Relaxed structures from a DFT study of an adlayer of cod on Si-terminated PtSi(011) (axes b < a < c)

They can include metastable forms and reference structures, such as a clean host or a free molecule. Learned potentials proposed many of the starting structures, and made any amorphous part.

A slab (C32H48Pt48Si48), relaxed in rev-vdW-DF2 with the first 48 atoms held:
176
Lattice="13.2958 0 0 -5.9615 11.8844 0 0 0 27.5" pbc="T T F"
Si 6.135 1.099 6
Si 12.101 1.52 6
Si 1.321 4.07 6
Si 7.286 4.491 6
Si -3.494 7.041 6
Si 2.472 7.462 6
Si 4.988 10.012 6
Si -2.342 10.433 6
Pt 3.877 0.831 6.859
Pt 8.06 2.352 6.859
Pt -0.938 3.802 6.859
Pt 3.245 5.323 6.859
Pt 7.544 6.773 6.859
Pt -1.569 8.294 6.859
Pt 2.729 9.744 6.859
Pt 6.912 11.265 6.859
Pt 10.164 0.376 7.21
Pt 1.167 1.826 7.21
Pt 5.35 3.347 7.21
Pt 9.648 4.797 7.21
Pt 0.535 6.318 7.21
Pt 4.834 7.768 7.21
Pt -4.279 9.289 7.21
Pt 0.019 10.739 7.21
Si 7.906 0.108 8.069
Si 10.422 2.658 8.069
Si 3.091 3.079 8.069
Si 5.607 5.629 8.069
Si -1.723 6.051 8.069
Si 0.793 8.601 8.069
Si 6.758 9.022 8.069
Si -4.021 11.572 8.069
Si 4.608 0.151 9.099
Si 7.124 2.701 9.099
Si -0.206 3.122 9.099
Si 2.31 5.672 9.099
Si 8.275 6.093 9.099
Si -2.505 8.643 9.099
Si 3.461 9.065 9.099
Si 5.977 11.615 9.099
Pt 0.567 0.984 9.958
Pt 4.866 2.433 9.958
Pt 9.049 3.955 9.958
Pt 0.051 5.405 9.958
Pt 4.234 6.926 9.958
Pt 8.533 8.376 9.958
Pt -0.58 9.897 9.958
Pt 3.719 11.347 9.958
Pt 6.954 0.508 10.237
Pt 2.14 3.479 10.237
Pt -2.675 6.45 10.237
Pt 5.807 9.422 10.237
Pt 11.152 1.92 10.29
Pt 6.337 4.891 10.29
Pt 1.523 7.862 10.29
Pt -3.291 10.833 10.29
Si 2.861 1.296 10.988
Si -1.954 4.267 10.988
Si 6.528 7.238 10.988
Si 1.713 10.209 10.988
Si 8.935 1.624 11.18
Si 4.12 4.595 11.18
Si -0.694 7.566 11.179
Si 7.787 10.537 11.179
Si -0.498 1.102 12.304
Si 5.5 1.623 12.313
Si 7.984 4.073 12.303
Si 0.686 4.594 12.313
Si 3.169 7.045 12.304
Si 9.167 7.565 12.313
Si -1.645 10.016 12.303
Si 4.353 10.536 12.313
Pt 1.52 2.385 12.855
Pt 10.001 5.356 12.854
Pt 5.187 8.327 12.855
Pt 0.373 11.299 12.854
Pt 3.532 0.3 13.004
Pt -1.282 3.271 13.004
Pt 7.199 6.242 13.003
Pt 2.385 9.214 13.004
Pt 10.435 0.84 13.27
Pt 7.855 1.89 13.324
Pt 5.621 3.811 13.269
Pt 3.041 4.861 13.324
Pt 0.807 6.783 13.269
Pt -1.774 7.832 13.324
Pt -4.007 9.754 13.269
Pt 6.708 10.804 13.324
Si 1.401 0.233 14.167
Si 3.571 2.548 14.173
Si 9.882 3.205 14.168
Si -1.244 5.52 14.172
Si 5.068 6.175 14.167
Si 7.238 8.491 14.172
Si 0.254 9.147 14.167
Si 2.423 11.462 14.172
C 1.75 1.069 15.894
C 3.146 1.769 15.922
C 10.23 4.043 15.894
C -1.67 4.742 15.922
C 5.417 7.011 15.894
C 6.812 7.713 15.922
C 0.602 9.983 15.894
C 1.997 10.685 15.922
H 0.966 1.845 15.964
H 9.447 4.819 15.962
H 4.633 7.785 15.964
H -0.183 10.757 15.965
H 3.912 0.985 16.074
H -0.904 3.959 16.076
H 7.58 6.93 16.076
H 2.764 9.903 16.077
H 6.444 1.085 16.386
H 1.643 4.061 16.384
H -3.175 7.033 16.381
H 5.303 9.999 16.383
H 8.943 0.548 16.729
H 4.138 3.508 16.734
H -0.678 6.483 16.731
H 7.8 9.456 16.731
H 10.716 2.189 16.919
H 8.995 2.63 16.916
H 5.909 5.157 16.915
H 4.187 5.592 16.914
H 1.093 8.128 16.913
H -0.628 8.566 16.916
H -3.725 11.099 16.917
H -5.445 11.538 16.914
C 1.535 0.063 17.028
C 3.317 2.838 17.035
C 10.014 3.038 17.029
C -1.499 5.813 17.033
C 5.205 6.003 17.027
C 6.981 8.784 17.033
C 0.391 8.975 17.027
C 2.165 11.758 17.033
C 6.891 0.725 17.337
C 2.085 3.697 17.336
C -2.731 6.672 17.334
C 5.747 9.638 17.335
H 7.224 1.654 17.84
H 2.421 4.622 17.842
H -2.396 7.599 17.837
H 6.08 10.566 17.84
H 3.66 2.372 17.97
H -1.156 5.348 17.969
H 7.326 8.319 17.969
H 2.514 11.294 17.968
C 5.81 0.13 18.199
C 0.998 3.106 18.194
C 9.479 6.082 18.193
C 4.662 9.045 18.194
C 1.664 0.637 18.456
H 5.047 0.863 18.486
C 10.145 3.613 18.456
H 0.235 3.842 18.475
C 5.335 6.577 18.455
H 8.717 6.818 18.476
C 0.525 9.547 18.455
H 3.899 9.779 18.477
H 2.724 0.828 18.675
C 0.822 1.867 18.681
H 11.205 3.804 18.673
C 9.304 4.843 18.682
H 6.395 6.771 18.672
C 4.491 7.805 18.682
H 1.585 9.742 18.668
C -0.32 10.774 18.686
H 9.833 2.83 19.166
H 5.025 5.793 19.164
H 0.218 8.762 19.165
H -4.611 11.738 19.165
H -0.075 1.715 19.292
H 8.408 4.692 19.295
H 3.595 7.651 19.294
H -1.213 10.618 19.302

A slab (C32H48Pt48Si48), relaxed in rev-vdW-DF2 with the first 48 atoms held:
176
Lattice="13.2958 0 0 -5.9615 11.8844 0 0 0 27.5" pbc="T T F"
Si 6.135 1.099 6
Si 12.101 1.52 6
Si 1.321 4.07 6
Si 7.286 4.491 6
Si -3.494 7.041 6
Si 2.472 7.462 6
Si 4.988 10.012 6
Si -2.342 10.433 6
Pt 3.877 0.831 6.859
Pt 8.06 2.352 6.859
Pt -0.938 3.802 6.859
Pt 3.245 5.323 6.859
Pt 7.544 6.773 6.859
Pt -1.569 8.294 6.859
Pt 2.729 9.744 6.859
Pt 6.912 11.265 6.859
Pt 10.164 0.376 7.21
Pt 1.167 1.826 7.21
Pt 5.35 3.347 7.21
Pt 9.648 4.797 7.21
Pt 0.535 6.318 7.21
Pt 4.834 7.768 7.21
Pt -4.279 9.289 7.21
Pt 0.019 10.739 7.21
Si 7.906 0.108 8.069
Si 10.422 2.658 8.069
Si 3.091 3.079 8.069
Si 5.607 5.629 8.069
Si -1.723 6.051 8.069
Si 0.793 8.601 8.069
Si 6.758 9.022 8.069
Si -4.021 11.572 8.069
Si 4.608 0.151 9.099
Si 7.124 2.701 9.099
Si -0.206 3.122 9.099
Si 2.31 5.672 9.099
Si 8.275 6.093 9.099
Si -2.505 8.643 9.099
Si 3.461 9.065 9.099
Si 5.977 11.615 9.099
Pt 0.567 0.984 9.958
Pt 4.866 2.433 9.958
Pt 9.049 3.955 9.958
Pt 0.051 5.405 9.958
Pt 4.234 6.926 9.958
Pt 8.533 8.376 9.958
Pt -0.58 9.897 9.958
Pt 3.719 11.347 9.958
Pt 6.938 0.5 10.235
Pt 6.391 4.94 10.241
Pt -2.69 6.442 10.236
Pt -3.237 10.882 10.241
Pt 11.151 1.938 10.294
Pt 2.119 3.408 10.29
Pt 1.522 7.88 10.294
Pt 5.786 9.35 10.29
Si -1.959 4.273 11.002
Si 4.125 4.622 10.999
Si 1.708 10.215 11.002
Si 7.792 10.564 10.999
Si 2.836 1.285 11.17
Si 8.93 1.628 11.167
Si 6.503 7.228 11.169
Si -0.699 7.57 11.167
Si -0.491 1.096 12.3
Si 5.514 1.642 12.307
Si 8.04 4.187 12.308
Si 0.617 4.516 12.301
Si 3.176 7.038 12.3
Si 9.181 7.584 12.308
Si -1.589 10.13 12.308
Si 4.284 10.458 12.301
Pt 5.722 3.95 12.908
Pt 10.013 5.408 12.892
Pt -3.907 9.893 12.908
Pt 0.384 11.35 12.891
Pt -1.296 3.246 13.017
Pt 2.899 4.756 13.003
Pt 2.37 9.189 13.017
Pt 6.566 10.699 13.003
Pt 10.403 0.829 13.226
Pt 1.454 2.248 13.219
Pt 0.774 6.771 13.226
Pt 5.121 8.19 13.218
Pt 3.586 0.472 13.303
Pt 7.86 1.94 13.294
Pt 7.253 6.414 13.303
Pt -1.769 7.882 13.294
Si 3.82 2.859 14.165
Si 9.886 3.22 14.168
Si -1.224 5.52 14.157
Si 4.898 5.845 14.163
Si 7.487 8.801 14.164
Si 0.257 9.163 14.168
Si 2.443 11.463 14.156
Si -4.731 11.786 14.164
C 10.354 3.884 15.944
C -1.759 4.921 15.943
C 4.531 5.112 15.94
C 0.722 9.829 15.944
C 1.905 10.867 15.943
C -5.1 11.053 15.941
C 4.131 3.59 15.951
C 7.795 9.531 15.951
H 12.214 0.103 16.227
H 8.649 5.207 16.224
H 2.586 6.045 16.228
H -0.982 11.153 16.223
H 10.743 2.964 16.421
H 3.105 3.518 16.367
H 5.531 5.177 16.41
H -2.151 5.874 16.353
H 1.112 8.91 16.423
H 6.768 9.46 16.364
H -4.1 11.117 16.411
H 1.512 11.82 16.351
H 6.109 2.902 16.511
H -0.26 3.461 16.507
H -3.525 8.841 16.515
H 3.405 9.408 16.51
H 4.868 1.649 16.576
H 0.313 5.13 16.554
H 8.528 7.589 16.576
H 3.977 11.077 16.555
C 13.195 0.064 16.735
H 0.29 1.1 16.726
H 8.377 3.538 16.744
C 9.127 4.352 16.739
C 3.568 6.008 16.734
H 3.958 7.043 16.724
H -1.255 9.485 16.743
C -0.505 10.298 16.738
C 5.061 2.713 16.808
C -0.554 4.486 16.797
C 8.722 8.653 16.809
C 3.11 10.434 16.798
H 2.784 4.621 18.21
C 9.45 4.75 18.2
C 3.369 5.556 18.202
H 10.03 5.689 18.194
H 6.446 10.562 18.208
C -0.182 10.697 18.199
C 7.032 11.496 18.202
H 0.397 11.636 18.192
C 4.892 2.885 18.337
C -0.776 4.575 18.326
C 8.549 8.824 18.338
C 2.887 10.526 18.327
H 3.823 2.726 18.573
H -1.106 5.605 18.555
H 7.48 8.665 18.572
H 2.555 11.556 18.555
H 12.385 0.371 18.721
H 8.504 4.966 18.722
H 2.76 6.315 18.722
H -1.129 10.913 18.72
H 5.439 2.067 18.833
H 0.203 4.454 18.818
H 9.093 8.003 18.835
H 3.866 10.406 18.82
C -1.74 3.579 18.919
C 10.218 3.675 18.907
C 5.359 4.196 18.918
C 4.679 5.352 18.901
C 1.924 9.529 18.92
C 0.586 9.623 18.907
C -4.278 10.133 18.92
C -4.956 11.29 18.902
H 1.468 0.289 19.357
H -1.291 2.705 19.404
H 9.633 2.872 19.369
H 6.343 4.186 19.399
H 5.141 6.237 19.354
H 2.373 8.656 19.407
H 0.001 8.82 19.37
H -3.295 10.12 19.402

A slab (C32H48Pt48Si48), relaxed in rev-vdW-DF2 with the first 48 atoms held:
176
Lattice="13.2958 0 0 -5.9615 11.8844 0 0 0 27.5" pbc="T T F"
Si 6.135 1.099 6
Si 12.101 1.52 6
Si 1.321 4.07 6
Si 7.286 4.491 6
Si -3.494 7.041 6
Si 2.472 7.462 6
Si 4.988 10.012 6
Si -2.342 10.433 6
Pt 3.877 0.831 6.859
Pt 8.06 2.352 6.859
Pt -0.938 3.802 6.859
Pt 3.245 5.323 6.859
Pt 7.544 6.773 6.859
Pt -1.569 8.294 6.859
Pt 2.729 9.744 6.859
Pt 6.912 11.265 6.859
Pt 10.164 0.376 7.21
Pt 1.167 1.826 7.21
Pt 5.35 3.347 7.21
Pt 9.648 4.797 7.21
Pt 0.535 6.318 7.21
Pt 4.834 7.768 7.21
Pt -4.279 9.289 7.21
Pt 0.019 10.739 7.21
Si 7.906 0.108 8.069
Si 10.422 2.658 8.069
Si 3.091 3.079 8.069
Si 5.607 5.629 8.069
Si -1.723 6.051 8.069
Si 0.793 8.601 8.069
Si 6.758 9.022 8.069
Si -4.021 11.572 8.069
Si 4.608 0.151 9.099
Si 7.124 2.701 9.099
Si -0.206 3.122 9.099
Si 2.31 5.672 9.099
Si 8.275 6.093 9.099
Si -2.505 8.643 9.099
Si 3.461 9.065 9.099
Si 5.977 11.615 9.099
Pt 0.567 0.984 9.958
Pt 4.866 2.433 9.958
Pt 9.049 3.955 9.958
Pt 0.051 5.405 9.958
Pt 4.234 6.926 9.958
Pt 8.533 8.376 9.958
Pt -0.58 9.897 9.958
Pt 3.719 11.347 9.958
Pt 11.206 1.988 10.242
Pt 6.392 4.959 10.243
Pt 1.578 7.93 10.243
Pt -3.237 10.901 10.242
Pt 6.918 0.429 10.286
Pt 2.104 3.401 10.286
Pt -2.711 6.372 10.286
Pt 5.771 9.343 10.286
Si 8.932 1.651 10.986
Si 4.118 4.622 10.986
Si -0.697 7.593 10.986
Si 7.785 10.564 10.986
Si 2.834 1.288 11.183
Si -1.98 4.259 11.183
Si 6.502 7.23 11.183
Si 1.687 10.201 11.183
Si -0.446 1.194 12.314
Si 5.445 1.542 12.302
Si 8.036 4.165 12.314
Si 0.631 4.513 12.302
Si 3.221 7.136 12.314
Si 9.112 7.485 12.302
Si -1.593 10.107 12.314
Si 4.298 10.456 12.302
Pt 10.504 0.948 12.869
Pt 5.689 3.919 12.869
Pt 0.875 6.89 12.869
Pt -3.94 9.861 12.869
Pt 7.736 1.811 12.994
Pt 2.921 4.782 12.993
Pt -1.893 7.753 12.994
Pt 6.589 10.724 12.994
Pt 3.558 0.449 13.332
Pt 1.461 2.284 13.262
Pt -1.257 3.42 13.332
Pt 9.943 5.255 13.262
Pt 7.225 6.391 13.332
Pt 5.128 8.226 13.261
Pt 2.41 9.362 13.332
Pt 0.314 11.197 13.262
Si 3.821 2.856 14.179
Si 9.732 2.864 14.163
Si -0.993 5.826 14.179
Si 4.917 5.836 14.163
Si 0.103 8.806 14.164
Si 7.488 8.797 14.179
Si -4.711 11.778 14.163
Si 2.674 11.768 14.179
C 9.176 0.594 15.923
C 9.171 2.156 15.894
C 4.362 3.566 15.924
C 4.356 5.129 15.894
C -0.452 6.536 15.923
C -0.458 8.098 15.895
C 8.03 9.508 15.923
C -5.271 11.07 15.894
H 10.226 0.261 16.038
H 8.128 2.504 15.997
H 5.412 3.234 16.038
H 3.312 5.475 15.996
H 0.598 6.203 16.037
H -1.502 8.445 15.997
H -4.217 9.174 16.038
H 6.981 11.417 15.997
H 6.465 0.892 16.46
H 1.652 3.862 16.46
H -3.163 6.832 16.46
H 5.319 9.803 16.46
H 3.297 1.896 16.782
H -1.519 4.866 16.779
H 6.962 7.838 16.781
H 2.146 10.809 16.779
H 1.43 0.93 16.885
H 11.07 2.556 16.871
H 9.91 3.901 16.886
H 6.254 5.532 16.871
H 5.091 6.875 16.885
H 1.441 8.499 16.871
H 0.28 9.843 16.887
H -3.372 11.469 16.871
C 10.001 2.807 17.006
C 5.184 5.782 17.005
C 0.372 8.749 17.006
C -4.441 11.721 17.005
C 3.523 2.937 17.066
C -1.292 5.906 17.065
C 7.19 8.878 17.066
C 2.374 11.849 17.065
C 7.018 0.671 17.398
C 2.204 3.641 17.398
C -2.61 6.611 17.398
C 5.871 9.584 17.398
H 1.549 2.923 17.928
H 10.03 5.893 17.929
H 5.216 8.866 17.93
H 0.4 11.838 17.928
H 4.12 2.855 17.986
H -0.695 5.823 17.985
H 7.787 8.796 17.986
H 2.971 11.765 17.985
C 7.069 1.916 18.243
C 2.254 4.886 18.244
C -2.56 7.856 18.244
C 5.922 10.829 18.242
C 9.577 2.443 18.446
C 4.761 5.418 18.446
C -0.052 8.385 18.446
C -4.866 11.358 18.446
H 6.074 2.264 18.543
H 1.258 5.232 18.544
H -3.555 8.204 18.544
H 4.926 11.178 18.541
H 9.892 1.414 18.665
C 8.104 2.638 18.701
H 5.078 4.39 18.666
C 3.288 5.61 18.701
H 0.264 7.356 18.666
C -1.525 8.579 18.702
H -4.551 10.329 18.667
C 6.957 11.553 18.701
H 1.666 0.115 19.137
H 10.149 3.083 19.138
H 5.331 6.06 19.137
H 0.519 9.025 19.138
H 12.659 0.543 19.307
H 7.847 3.513 19.309
H 3.028 6.484 19.31
H -1.783 9.453 19.31

A slab (C32H48Pt48Si48), relaxed in rev-vdW-DF2 with the first 48 atoms held:
176
Lattice="13.2958 0 0 -5.9615 11.8844 0 0 0 27.5" pbc="T T F"
Si 6.135 1.099 6
Si 12.101 1.52 6
Si 1.321 4.07 6
Si 7.286 4.491 6
Si -3.494 7.041 6
Si 2.472 7.462 6
Si 4.988 10.012 6
Si -2.342 10.433 6
Pt 3.877 0.831 6.859
Pt 8.06 2.352 6.859
Pt -0.938 3.802 6.859
Pt 3.245 5.323 6.859
Pt 7.544 6.773 6.859
Pt -1.569 8.294 6.859
Pt 2.729 9.744 6.859
Pt 6.912 11.265 6.859
Pt 10.164 0.376 7.21
Pt 1.167 1.826 7.21
Pt 5.35 3.347 7.21
Pt 9.648 4.797 7.21
Pt 0.535 6.318 7.21
Pt 4.834 7.768 7.21
Pt -4.279 9.289 7.21
Pt 0.019 10.739 7.21
Si 7.906 0.108 8.069
Si 10.422 2.658 8.069
Si 3.091 3.079 8.069
Si 5.607 5.629 8.069
Si -1.723 6.051 8.069
Si 0.793 8.601 8.069
Si 6.758 9.022 8.069
Si -4.021 11.572 8.069
Si 4.608 0.151 9.099
Si 7.124 2.701 9.099
Si -0.206 3.122 9.099
Si 2.31 5.672 9.099
Si 8.275 6.093 9.099
Si -2.505 8.643 9.099
Si 3.461 9.065 9.099
Si 5.977 11.615 9.099
Pt 0.567 0.984 9.958
Pt 4.866 2.433 9.958
Pt 9.049 3.955 9.958
Pt 0.051 5.405 9.958
Pt 4.234 6.926 9.958
Pt 8.533 8.376 9.958
Pt -0.58 9.897 9.958
Pt 3.719 11.347 9.958
Pt 6.94 0.5 10.239
Pt 6.394 4.942 10.23
Pt -3.235 10.88 10.238
Pt 11.148 1.933 10.277
Pt 2.121 3.409 10.292
Pt -2.692 6.446 10.253
Pt 1.519 7.881 10.291
Pt 5.788 9.348 10.291
Si -1.967 4.276 10.991
Si 4.127 4.624 10.999
Si 1.71 10.214 11.003
Si 7.796 10.558 11
Si 2.842 1.283 11.163
Si 8.933 1.627 11.171
Si 6.508 7.225 11.175
Si -0.697 7.569 11.184
Si -0.47 1.087 12.294
Si 5.535 1.64 12.308
Si 8.068 4.193 12.314
Si 0.632 4.511 12.294
Si 3.193 7.033 12.304
Si 9.203 7.575 12.315
Si -1.571 10.112 12.312
Si 4.293 10.451 12.301
Pt 5.742 3.954 12.882
Pt 10.041 5.407 12.947
Pt -3.892 9.884 12.904
Pt 0.399 11.346 12.903
Pt -1.289 3.229 12.97
Pt 2.919 4.75 13.014
Pt 2.378 9.182 13.013
Pt 6.576 10.696 13.007
Pt 10.416 0.827 13.217
Pt 1.474 2.246 13.222
Pt 0.797 6.764 13.213
Pt 5.136 8.184 13.226
Pt 3.606 0.46 13.286
Pt 7.876 1.946 13.305
Pt 7.271 6.411 13.307
Pt -1.742 7.879 13.336
Si -4.712 11.789 14.148
Si 3.829 2.842 14.154
Si 9.919 3.219 14.186
Si -1.171 5.512 14.169
Si 4.924 5.827 14.174
Si 7.503 8.805 14.173
Si 0.276 9.169 14.191
Si 2.467 11.465 14.15
H -0.65 3.743 15.784
C 4.404 3.505 15.889
C -1.398 4.553 15.87
C 4.497 5.074 15.939
C 1.982 10.845 15.938
C -5.05 11.068 15.928
H 5.427 3.099 15.973
C 10.485 3.871 15.957
C 7.81 9.558 15.955
C 0.779 9.83 15.96
H 3.487 5.461 16.171
H 12.288 0.126 16.252
H 7.199 4.488 16.282
H 9.74 4.628 16.259
H -0.871 11.208 16.3
H 1.161 8.903 16.43
H 3.467 9.34 16.43
H 6.78 9.513 16.367
H -4.037 11.113 16.372
H 1.623 11.795 16.383
H 11.02 1.844 16.506
H -3.527 8.823 16.499
H 4.081 10.993 16.475
H 8.488 7.612 16.617
C -0.013 0.106 16.731
H 0.38 1.14 16.676
H -0.253 6.198 16.709
H 5.847 6.625 16.66
C 3.207 10.369 16.741
C 8.721 8.675 16.821
H -1.193 9.539 16.8
C -0.414 10.326 16.788
H 3.559 1.801 16.908
C 10.433 2.681 16.927
H 2.508 3.23 16.922
H 9.387 2.324 16.984
C 3.561 2.903 17.019
C 5.499 5.63 16.997
H -2.754 6.676 17.034
C -0.977 5.446 17.075
C 6.744 4.774 17.255
H 7.513 5.411 17.732
H -0.417 4.849 17.813
C -2.102 6.196 17.789
H 4.984 5.817 17.953
C 6.611 3.54 18.11
C -0.037 10.693 18.247
H 0.558 11.621 18.237
C 7.163 11.586 18.218
H -1.262 3.124 18.317
H -1.655 7.045 18.341
C 8.59 8.89 18.348
C 3.035 10.445 18.278
H 6.556 10.666 18.27
C 10.945 2.969 18.354
H 7.583 3.092 18.352
C 4.075 3.257 18.433
H 2.736 11.479 18.53
C 5.534 2.925 18.625
H 3.875 4.32 18.63
H 7.521 8.787 18.609
H 12.556 0.488 18.739
H 4.025 10.292 18.739
C 10.337 5.435 18.764
H -0.963 10.918 18.801
H 9.108 8.062 18.854
C 2.065 9.463 18.884
C 0.729 9.59 18.913
C -4.164 10.188 18.887
C -4.806 11.365 18.875
H 10.791 2.06 18.959
C 10.245 4.122 19.025
H 5.733 2.03 19.226
H 3.478 2.696 19.171
H 1.658 0.361 19.292
H 2.506 8.568 19.338
H -3.163 10.149 19.331
H 9.691 6.082 19.369
H 0.141 8.792 19.381
H 9.528 3.841 19.804

A slab (C40H60Pt48Si48), relaxed in rev-vdW-DF2 with the first 48 atoms held:
196
Lattice="13.2958 0 0 -5.9615 11.8844 0 0 0 27.5" pbc="T T F"
Si 6.135 1.099 6
Si 12.101 1.52 6
Si 1.321 4.07 6
Si 7.286 4.491 6
Si -3.494 7.041 6
Si 2.472 7.462 6
Si 4.988 10.012 6
Si -2.342 10.433 6
Pt 3.877 0.831 6.859
Pt 8.06 2.352 6.859
Pt -0.938 3.802 6.859
Pt 3.245 5.323 6.859
Pt 7.544 6.773 6.859
Pt -1.569 8.294 6.859
Pt 2.729 9.744 6.859
Pt 6.912 11.265 6.859
Pt 10.164 0.376 7.21
Pt 1.167 1.826 7.21
Pt 5.35 3.347 7.21
Pt 9.648 4.797 7.21
Pt 0.535 6.318 7.21
Pt 4.834 7.768 7.21
Pt -4.279 9.289 7.21
Pt 0.019 10.739 7.21
Si 7.906 0.108 8.069
Si 10.422 2.658 8.069
Si 3.091 3.079 8.069
Si 5.607 5.629 8.069
Si -1.723 6.051 8.069
Si 0.793 8.601 8.069
Si 6.758 9.022 8.069
Si -4.021 11.572 8.069
Si 4.608 0.151 9.099
Si 7.124 2.701 9.099
Si -0.206 3.122 9.099
Si 2.31 5.672 9.099
Si 8.275 6.093 9.099
Si -2.505 8.643 9.099
Si 3.461 9.065 9.099
Si 5.977 11.615 9.099
Pt 0.567 0.984 9.958
Pt 4.866 2.433 9.958
Pt 9.049 3.955 9.958
Pt 0.051 5.405 9.958
Pt 4.234 6.926 9.958
Pt 8.533 8.376 9.958
Pt -0.58 9.897 9.958
Pt 3.719 11.347 9.958
Pt 6.34 4.906 10.245
Pt -2.689 6.442 10.22
Pt 5.803 9.408 10.239
Pt 6.939 0.486 10.269
Pt 11.133 1.942 10.271
Pt 2.167 3.464 10.258
Pt 1.534 7.871 10.303
Pt -3.277 10.849 10.291
Si -1.944 4.273 10.984
Si 6.531 7.226 10.992
Si 2.943 1.274 11.061
Si -0.704 7.578 11.109
Si 1.711 10.205 11.053
Si 7.799 10.537 11.133
Si 8.878 1.668 11.209
Si 4.147 4.574 11.228
Si -0.505 1.058 12.25
Si 8.048 4.089 12.296
Si 0.723 4.565 12.274
Si 3.149 6.972 12.346
Si 9.164 7.615 12.301
Si -1.654 10.081 12.314
Si 4.37 10.505 12.258
Si 5.544 1.647 12.447
Pt 1.457 2.321 12.783
Pt 10.012 5.385 12.843
Pt 5.121 8.272 12.833
Pt 10.492 0.882 13.047
Pt -1.258 3.282 12.997
Pt 7.268 6.329 13.034
Pt 0.401 11.293 12.988
Pt 5.799 3.918 13.073
Pt 2.395 9.234 13.132
Pt 3.601 0.389 13.187
Pt 0.839 6.756 13.197
Pt -1.805 7.794 13.223
Pt -3.948 9.809 13.232
Pt 6.689 10.716 13.239
Pt 3.106 4.735 13.4
Pt 7.939 1.947 13.525
Si 0.14 9.017 14.037
Si 1.339 0.158 14.107
Si -1.197 5.501 14.117
Si 2.659 11.528 14.059
Si 9.924 3.276 14.155
Si 5.115 6.103 14.152
Si 7.136 8.497 14.197
Si 3.133 2.499 14.454
C 7.967 1.462 15.738
H -2.675 9.558 15.808
C 10.315 4.005 15.919
C -1.743 4.966 15.92
C 2.444 11.88 15.902
C 1.422 0.689 15.96
H 5.85 1.183 16.035
H 8.817 5.556 16.003
C 5.511 6.754 15.966
C 6.396 8.041 15.966
H -0.445 11.034 15.994
H -0.65 1.361 16.07
C 2.254 1.983 16.143
H 8.773 2.096 16.128
H 6.362 2.859 16.084
H 5.71 8.899 16.101
H 1.377 9.549 16.134
C 0.38 9.107 16.245
H 1.559 11.322 16.233
H 1.571 2.841 16.288
H -2.105 5.939 16.304
H 3.617 7.741 16.334
C -0.666 10.012 16.319
C 6.656 1.842 16.401
H 6.097 5.913 16.391
H 1.218 7.158 16.358
H 6.925 11.533 16.386
H -3.96 11.741 16.394
H 10.483 0.184 16.48
H 10.606 3.119 16.515
H 8.228 3.993 16.546
H 3.559 5.981 16.472
C 0.02 0.649 16.587
H -0.443 3.401 16.611
C 9.101 4.663 16.588
H 0.328 4.981 16.601
C 4.173 6.867 16.727
H -0.506 7.186 16.682
C -2.072 9.776 16.724
C -0.62 4.464 16.836
H 8.324 7.438 16.772
C 0.423 7.735 16.857
H 7.956 9.157 16.916
H 3.797 10.5 16.851
C 3.599 11.589 16.852
C 7.513 8.146 17.014
H 3.987 1.124 17.109
H -2.46 10.74 17.092
H 3.911 2.884 17.183
C 3.296 1.969 17.273
H -2.213 7.701 17.353
C -2.335 8.7 17.791
C 6.724 1.822 17.955
C -0.019 0.921 18.106
C 9.354 5.077 18.065
H 9.988 5.979 18.081
H -3.398 8.775 18.061
C 9.288 0.186 18.302
H 9.375 1.284 18.322
H 0.163 1.994 18.273
H 5.835 2.347 18.343
H 7.594 2.432 18.253
C 4.262 6.949 18.269
C -0.9 4.652 18.35
C 0.75 7.833 18.357
H 12.257 0.713 18.471
H 8.391 5.364 18.514
H -1.147 5.716 18.519
C 7.1 7.928 18.487
H 1.712 8.367 18.46
C 6.806 0.463 18.595
H 4.972 6.177 18.614
H 6.877 6.859 18.631
C 2.77 1.904 18.726
H 3.283 6.67 18.687
H 0.949 6.816 18.743
C 4.653 8.305 18.783
C 1.974 11.648 18.792
H 5.86 0.015 18.92
C 0.991 0.122 18.868
H 2.002 2.688 18.855
C 10 4.003 18.886
H 0.044 4.47 18.894
C 5.913 8.745 18.89
C 11.322 3.794 18.972
C -1.513 8.866 19.043
H 4.118 11.677 18.962
C 2.232 0.558 19.127
H 7.965 8.155 19.134
H 3.837 8.984 19.052
H 6.09 9.768 19.238
H -5.251 10.993 19.177
C -0.241 8.506 19.263
H 1.895 10.662 19.264
H 3.6 2.172 19.4
H 9.335 3.315 19.419
H 11.665 2.945 19.57
H -3.033 11.775 19.648
H -2.03 9.357 19.875
H 0.16 8.724 20.26
